Relaxed structures from a DFT study of AlMe2Cl adsorbed on Si(100)-(2×1), with one H on each dimer atom

They can include metastable forms and reference structures, such as a clean host or a free molecule. Learned potentials proposed many of the starting structures, and made any amorphous part.

A slab (AlC2ClH30Si56), relaxed in r2SCAN+rVV10 with the first 32 atoms held:
90
Lattice="10.8715 0 0 0 10.8715 0 0 0 31" pbc="T T F"
H 0.806 0.806 5.006
H 6.239 0.804 5
H 1.912 1.912 5.006
H 7.35 1.914 5
H 3.524 3.524 5.006
H 8.957 3.522 5
H 4.63 4.63 5.006
H 10.068 4.632 5
H 0.804 6.239 5
H 6.242 6.242 5.006
H 7.348 7.348 5.006
H 1.914 7.35 5
H 3.522 8.957 5
H 8.959 8.959 5.006
H 4.632 10.068 5
H 10.066 10.066 5.006
Si 0 0 5.928
Si 5.436 0 5.928
Si 2.718 2.718 5.928
Si 8.154 2.718 5.928
Si 0 5.436 5.928
Si 5.436 5.436 5.928
Si 2.718 8.154 5.928
Si 8.154 8.154 5.928
Si 4.077 1.359 7.287
Si 9.513 1.359 7.287
Si 1.359 4.077 7.287
Si 6.795 4.077 7.287
Si 4.077 6.795 7.287
Si 9.513 6.795 7.287
Si 1.359 9.513 7.287
Si 6.795 9.513 7.287
Si 8.131 0.022 8.643
Si 5.458 2.697 8.642
Si 10.851 2.739 8.644
Si 8.176 5.413 8.644
Si 2.696 5.462 8.643
Si 0.025 8.131 8.643
Si 5.411 8.177 8.645
Si 2.741 10.847 8.645
Si 1.359 1.355 9.92
Si 4.076 4.08 9.917
Si 6.79 6.794 9.919
Si 9.518 9.516 9.916
Si 6.79 1.356 10.079
Si 9.516 4.078 10.081
Si 1.366 6.803 10.085
Si 4.072 9.507 10.089
Si 2.72 2.718 11.229
Si 5.43 5.439 11.241
Si 8.158 8.153 11.226
Si 0.008 10.864 11.242
Si 5.425 0.002 11.483
Si 8.153 2.711 11.471
Si 0.011 5.44 11.474
Si 2.713 8.161 11.507
Si 9.585 1.284 12.714
Si 3.992 1.434 12.728
Si 1.44 4.006 12.715
Si 6.718 4.136 12.712
Si 4.13 6.704 12.75
Si 9.454 6.877 12.711
Si 6.881 9.454 12.715
Si 1.282 9.595 12.76
Si 0.491 2.232 13.928
Si 4.938 3.212 13.944
Si 7.685 5.908 13.916
Si 5.993 7.604 13.857
Si 8.665 10.37 13.944
Si 2.191 0.538 13.957
Si 3.227 4.9 13.965
Si 10.355 8.661 13.958
H 0.107 2.617 15.319
H 5.326 2.835 15.335
H 8.025 5.572 15.33
H 5.747 7.927 15.324
H 8.281 10.752 15.334
H 2.547 0.231 15.366
H 2.846 5.235 15.363
H 10.68 8.271 15.357
H 5.239 10.862 15.457
Cl 2.758 8.203 15.906
C 5.247 10.546 16.505
Al 4.686 8.693 16.719
H 6.256 10.711 16.891
H 4.577 0.355 17.04
H 5.139 6.414 17.794
C 5.34 7.453 18.067
H 6.416 7.555 18.234
H 4.846 7.632 19.027

A slab (AlC2ClH30Si56), relaxed in r2SCAN+rVV10 with the first 32 atoms held:
90
Lattice="10.8715 0 0 0 10.8715 0 0 0 31" pbc="T T F"
H 0.806 0.806 5.006
H 6.239 0.804 5
H 1.912 1.912 5.006
H 7.35 1.914 5
H 3.524 3.524 5.006
H 8.957 3.522 5
H 4.63 4.63 5.006
H 10.068 4.632 5
H 0.804 6.239 5
H 6.242 6.242 5.006
H 7.348 7.348 5.006
H 1.914 7.35 5
H 3.522 8.957 5
H 8.959 8.959 5.006
H 4.632 10.068 5
H 10.066 10.066 5.006
Si 0 0 5.928
Si 5.436 0 5.928
Si 2.718 2.718 5.928
Si 8.154 2.718 5.928
Si 0 5.436 5.928
Si 5.436 5.436 5.928
Si 2.718 8.154 5.928
Si 8.154 8.154 5.928
Si 4.077 1.359 7.287
Si 9.513 1.359 7.287
Si 1.359 4.077 7.287
Si 6.795 4.077 7.287
Si 4.077 6.795 7.287
Si 9.513 6.795 7.287
Si 1.359 9.513 7.287
Si 6.795 9.513 7.287
Si 8.132 0.026 8.644
Si 5.462 2.696 8.644
Si 10.846 2.741 8.645
Si 8.177 5.409 8.642
Si 2.697 5.458 8.644
Si 0.024 8.132 8.644
Si 5.413 8.176 8.643
Si 2.737 10.85 8.643
Si 1.355 1.359 9.919
Si 4.083 4.079 9.919
Si 6.791 6.785 9.914
Si 9.516 9.518 9.919
Si 6.803 1.367 10.087
Si 9.507 4.073 10.087
Si 1.358 6.793 10.083
Si 4.075 9.514 10.078
Si 10.867 0.007 11.247
Si 2.721 2.718 11.225
Si 5.443 5.429 11.246
Si 8.158 8.144 11.217
Si 5.432 0.011 11.47
Si 8.149 2.727 11.508
Si 10.87 5.429 11.48
Si 2.72 8.153 11.479
Si 4.005 1.442 12.719
Si 1.439 3.998 12.713
Si 4.152 6.721 12.722
Si 9.43 6.86 12.717
Si 6.852 9.424 12.688
Si 1.293 9.59 12.723
Si 9.603 1.312 12.756
Si 6.714 4.155 12.763
Si 2.231 0.501 13.942
Si 3.215 4.935 13.938
Si 5.939 7.655 13.941
Si 10.384 8.635 13.931
Si 8.681 10.324 13.852
Si 0.544 2.215 13.963
Si 4.91 3.229 13.961
Si 7.644 5.959 13.961
H 2.616 0.119 15.333
H 2.824 5.316 15.327
H 5.564 8.065 15.327
H 10.719 8.289 15.344
H 8.204 10.58 15.273
H 0.224 2.61 15.36
H 5.229 2.844 15.363
H 8.03 5.635 15.362
Cl 8.178 2.715 15.953
H 10.823 0.344 16.679
H 5.79 0.253 16.784
Al 8.294 0.769 16.86
C 6.593 0.08 17.506
C 10.066 0.229 17.459
H 6.632 9.879 17.712
H 10.086 10.058 17.787
H 10.396 0.842 18.304
H 6.297 0.578 18.434

A slab (AlC2ClH30Si56), relaxed in r2SCAN+rVV10 with the first 32 atoms held:
90
Lattice="10.8715 0 0 0 10.8715 0 0 0 31" pbc="T T F"
H 0.806 0.806 5.006
H 6.239 0.804 5
H 1.912 1.912 5.006
H 7.35 1.914 5
H 3.524 3.524 5.006
H 8.957 3.522 5
H 4.63 4.63 5.006
H 10.068 4.632 5
H 0.804 6.239 5
H 6.242 6.242 5.006
H 7.348 7.348 5.006
H 1.914 7.35 5
H 3.522 8.957 5
H 8.959 8.959 5.006
H 4.632 10.068 5
H 10.066 10.066 5.006
Si 0 0 5.928
Si 5.436 0 5.928
Si 2.718 2.718 5.928
Si 8.154 2.718 5.928
Si 0 5.436 5.928
Si 5.436 5.436 5.928
Si 2.718 8.154 5.928
Si 8.154 8.154 5.928
Si 4.077 1.359 7.287
Si 9.513 1.359 7.287
Si 1.359 4.077 7.287
Si 6.795 4.077 7.287
Si 4.077 6.795 7.287
Si 9.513 6.795 7.287
Si 1.359 9.513 7.287
Si 6.795 9.513 7.287
Si 8.131 0.024 8.645
Si 5.458 2.696 8.642
Si 10.858 2.718 8.643
Si 8.169 5.434 8.642
Si 2.692 5.463 8.641
Si 0.027 8.128 8.647
Si 5.432 8.17 8.645
Si 2.723 10.855 8.645
Si 4.073 4.08 9.91
Si 9.515 9.513 9.92
Si 1.331 1.327 9.967
Si 9.516 4.079 10.03
Si 6.823 6.824 9.964
Si 4.075 9.51 10.042
Si 6.793 1.359 10.081
Si 1.363 6.795 10.091
Si 2.712 2.717 11.226
Si 5.434 5.445 11.227
Si 8.202 8.193 11.305
Si 10.833 10.821 11.314
Si 8.163 2.754 11.436
Si 10.858 5.405 11.448
Si 5.408 10.86 11.45
Si 2.742 8.172 11.464
Si 9.56 1.338 12.721
Si 3.996 1.434 12.706
Si 1.432 4.002 12.715
Si 6.713 4.151 12.701
Si 4.155 6.726 12.72
Si 9.476 6.829 12.737
Si 6.837 9.465 12.736
Si 1.313 9.55 12.765
Si 2.223 0.51 13.95
Si 0.512 2.215 13.948
Si 4.924 3.225 13.921
Si 3.227 4.928 13.929
Si 7.651 5.923 13.928
Si 7.995 0.179 14.033
Si 5.95 7.639 13.95
Si 0.135 7.993 14.098
H 1.189 6.938 14.303
H 6.951 1.189 14.382
H 2.636 0.176 15.341
H 0.139 2.596 15.344
H 5.292 2.864 15.322
H 2.867 5.285 15.333
H 8.009 5.511 15.318
H 5.578 7.999 15.354
C 8.686 10.45 15.701
H 9.781 10.521 15.664
H 8.319 9.438 15.906
Al 10.378 8.493 16.412
H 8.358 0.216 16.523
H 8.207 7.219 17.004
C 9.142 7.471 17.508
Cl 0.92 9.681 17.459
H 9.605 6.528 17.812
H 8.903 8.024 18.42
